Relaxed surfaces of GeFe7 (Fm-3m)

Miller indices refer to the conventional cell with roughly a = 7.3 Å. A slab's termination, or an adsorbate's site, needn't be the most stable one. Unless it was free, the lattice is the bulk crystal's, which may come from another functional.

A (111) slab (21 Fe and 3 Ge atoms, net moment 57.5 μB), relaxed in r2SCAN+rVV10 with the first 8 atoms held:
24
Lattice="5.1456 0 0 -2.5728 4.4562 0 0 0 24.6433" pbc="T T F"
Fe 0 0 11.271
Fe 2.573 0 11.271
Fe -1.286 2.228 11.271
Fe 1.286 2.228 11.271
Fe 0 1.485 13.372
Ge 2.573 1.485 13.372
Fe -1.286 3.713 13.372
Fe 1.286 3.713 13.372
Fe 2.573 1.485 6.912
Fe 0 1.456 7.13
Fe -1.312 3.728 7.13
Fe 1.312 3.728 7.13
Fe 1.295 0.748 9.159
Fe 3.85 0.748 9.159
Ge 0 2.971 9.196
Fe 2.573 2.961 9.159
Fe 1.275 0.736 15.475
Fe 3.87 0.736 15.475
Fe 0 2.971 15.462
Fe 2.573 2.984 15.475
Fe -1.278 2.233 17.508
Fe 1.278 2.233 17.508
Fe 0 4.447 17.508
Ge 0 0 17.778

A (100) slab (21 Fe and 3 Ge atoms, net moment 59 μB), relaxed in r2SCAN+rVV10 with the first 8 atoms held:
24
Lattice="5.1456 0 0 0 5.1456 0 0 0 23.2361" pbc="T T F"
Fe 1.286 1.286 10.708
Fe 3.859 1.286 10.708
Fe 1.286 3.859 10.708
Fe 3.859 3.859 10.708
Fe 0 0 12.528
Fe 2.573 0 12.528
Fe 0 2.573 12.528
Ge 2.573 2.573 12.528
Fe 1.302 1.302 7.083
Fe 3.844 1.302 7.083
Fe 1.302 3.844 7.083
Fe 3.844 3.844 7.083
Ge 0 0 8.883
Fe 2.573 0 8.889
Fe 0 2.573 8.889
Fe 2.573 2.573 8.875
Fe 1.286 1.286 14.342
Fe 3.859 1.286 14.342
Fe 1.286 3.859 14.342
Fe 3.859 3.859 14.342
Fe 2.573 0 16.069
Fe 0 2.573 16.069
Ge 0 0 16.288
Fe 2.573 2.573 16.329

A (110) slab (28 Fe and 4 Ge atoms, net moment 78.3 μB), relaxed in r2SCAN+rVV10 with the first 16 atoms held:
32
Lattice="5.1456 0 0 0 7.2769 0 0 0 23.1447" pbc="T T F"
Fe 1.286 1.819 9.643
Fe 3.859 1.819 9.643
Fe 1.286 5.458 9.643
Fe 3.859 5.458 9.643
Fe 0 0 10.929
Fe 2.573 0 10.929
Fe 0 3.638 10.929
Ge 2.573 3.638 10.929
Fe 1.286 1.819 12.216
Fe 3.859 1.819 12.216
Fe 1.286 5.458 12.216
Fe 3.859 5.458 12.216
Ge 0 0 13.502
Fe 2.573 0 13.502
Fe 0 3.638 13.502
Fe 2.573 3.638 13.502
Fe 1.302 1.928 7.171
Fe 3.844 1.928 7.171
Fe 1.302 5.349 7.171
Fe 3.844 5.349 7.171
Ge 0 0 8.182
Fe 2.573 0 8.298
Fe 0 3.638 8.338
Fe 2.573 3.638 8.384
Fe 1.297 1.797 14.848
Fe 3.849 1.797 14.848
Fe 1.297 5.48 14.848
Fe 3.849 5.48 14.848
Fe 0 3.638 15.911
Fe 0 0 16.053
Fe 2.573 0 16.069
Ge 2.573 3.638 16.099

A (331) slab (49 Fe and 7 Ge atoms, net moment 136.1 μB), relaxed in r2SCAN+rVV10 with the first 24 atoms held:
56
Lattice="5.1456 0 0 2.5728 11.2145 0 0 0 24.9914" pbc="T T F"
Fe 2.573 4.722 10.409
Fe 5.146 4.722 10.409
Fe 3.859 10.329 10.409
Fe 6.432 10.329 10.409
Fe 2.573 1.18 11.244
Ge 5.146 1.18 11.244
Fe 3.859 6.788 11.244
Fe 6.432 6.788 11.244
Fe 1.286 3.246 12.078
Fe 3.859 3.246 12.078
Fe 2.573 8.854 12.078
Fe 5.146 8.854 12.078
Ge 2.573 5.312 12.913
Fe 5.146 5.312 12.913
Fe 3.859 10.919 12.913
Fe 6.432 10.919 12.913
Fe 2.573 1.771 13.748
Fe 5.146 1.771 13.748
Fe 3.859 7.378 13.748
Fe 6.432 7.378 13.748
Fe 1.286 3.837 14.582
Fe 3.859 3.837 14.582
Fe 2.573 9.444 14.582
Ge 5.146 9.444 14.582
Fe 5.146 7.63 7.142
Fe 2.573 7.695 7.115
Fe 1.268 2.046 7.252
Fe 3.877 2.046 7.252
Ge 2.573 4.215 7.704
Fe 5.146 4.178 7.948
Fe 3.843 9.757 7.886
Fe 6.448 9.757 7.886
Fe 2.573 0.528 8.692
Fe 3.847 6.181 8.699
Fe 6.444 6.181 8.699
Fe 5.146 0.537 8.751
Fe 1.299 2.664 9.588
Fe 3.846 2.664 9.588
Fe 2.573 8.256 9.575
Ge 5.146 8.26 9.598
Fe 1.28 0.292 15.431
Fe 3.866 0.292 15.431
Fe 2.573 5.935 15.387
Fe 5.146 5.957 15.402
Fe 2.573 2.479 16.261
Fe 3.847 8.018 16.282
Fe 6.444 8.018 16.282
Ge 5.146 2.466 16.374
Fe 1.267 4.584 17.073
Fe 3.878 4.584 17.073
Fe 5.146 9.991 17.097
Fe 2.573 9.956 17.225
Fe 1.304 0.84 17.773
Fe 3.842 0.84 17.773
Fe 5.146 6.626 17.818
Ge 2.573 6.618 17.947

A (311) slab (35 Fe and 5 Ge atoms, net moment 96.9 μB), relaxed in r2SCAN+rVV10 with the first 16 atoms held:
40
Lattice="5.1456 0 0 -2.5728 8.5329 0 0 0 24.0133" pbc="T T F"
Ge 0 0 10.361
Fe 2.573 0 10.361
Fe -1.286 4.266 10.361
Fe 1.286 4.266 10.361
Fe 0 2.327 11.458
Fe 2.573 2.327 11.458
Fe -1.286 6.594 11.458
Fe 1.286 6.594 11.458
Fe 1.286 0.388 12.555
Fe 3.859 0.388 12.555
Ge 0 4.654 12.555
Fe 2.573 4.654 12.555
Fe 1.286 2.715 13.652
Fe 3.859 2.715 13.652
Fe 0 6.981 13.652
Fe 2.573 6.981 13.652
Fe 0 1.333 7.06
Fe 2.573 1.438 7.279
Fe -1.227 5.789 7.308
Fe 1.227 5.789 7.308
Ge 2.573 3.827 8.037
Fe 0 3.724 8.156
Fe -1.292 8.098 8.166
Fe 1.292 8.098 8.166
Fe 1.284 1.93 9.279
Fe 3.862 1.93 9.279
Fe 0 6.197 9.31
Fe 2.573 6.185 9.325
Fe 0 0.756 14.749
Ge 2.573 0.778 14.702
Fe -1.294 5.045 14.741
Fe 1.294 5.045 14.741
Fe -1.287 7.378 15.844
Fe 1.287 7.378 15.844
Fe 0 3.089 15.851
Fe 2.573 3.203 15.945
Fe 1.29 1.223 16.8
Fe 3.856 1.223 16.8
Fe 0 5.357 16.773
Ge 2.573 5.528 16.982

A (211) slab (49 Fe and 7 Ge atoms, net moment 135.1 μB), relaxed in r2SCAN+rVV10 with the first 20 atoms held:
56
Lattice="5.1456 0 0 0 12.604 0 0 0 24.5378" pbc="T T F"
Ge 0 0 10.783
Fe 2.573 0 10.783
Fe 0 6.302 10.783
Fe 2.573 6.302 10.783
Fe 1.286 4.201 11.526
Fe 3.859 4.201 11.526
Fe 1.286 10.503 11.526
Fe 3.859 10.503 11.526
Fe 0 2.101 12.269
Fe 2.573 2.101 12.269
Fe 0 8.403 12.269
Ge 2.573 8.403 12.269
Fe 1.286 0 13.012
Fe 3.859 0 13.012
Fe 1.286 6.302 13.012
Fe 3.859 6.302 13.012
Ge 0 4.201 13.754
Fe 2.573 4.201 13.754
Fe 0 10.503 13.754
Fe 2.573 10.503 13.754
Fe 1.279 4 7.256
Fe 3.867 4 7.256
Fe 0 1.903 7.719
Ge 0 8.292 7.772
Fe 2.573 1.951 7.898
Fe 2.573 8.409 8.01
Fe 1.28 6.25 8.565
Fe 3.866 6.25 8.565
Fe 1.292 12.526 8.573
Fe 3.854 12.526 8.573
Fe 0 10.4 9.192
Fe 0 4.154 9.314
Fe 2.573 10.518 9.295
Ge 2.573 4.182 9.372
Fe 1.276 2.073 10.021
Fe 3.87 2.073 10.021
Fe 1.279 8.391 10.052
Fe 3.866 8.391 10.052
Fe 1.282 2.131 14.482
Fe 3.864 2.131 14.482
Fe 1.28 8.441 14.531
Fe 3.865 8.441 14.531
Fe 0 6.396 15.152
Fe 2.573 6.375 15.164
Fe 0 0.174 15.277
Ge 2.573 0.076 15.38
Fe 1.259 10.644 15.866
Fe 3.886 10.644 15.866
Fe 1.285 4.356 15.981
Fe 3.861 4.356 15.981
Fe 2.573 2.341 16.527
Fe 0 2.394 16.704
Fe 2.573 8.676 16.654
Ge 0 8.712 16.92
Fe 1.33 6.571 17.17
Fe 3.815 6.571 17.17
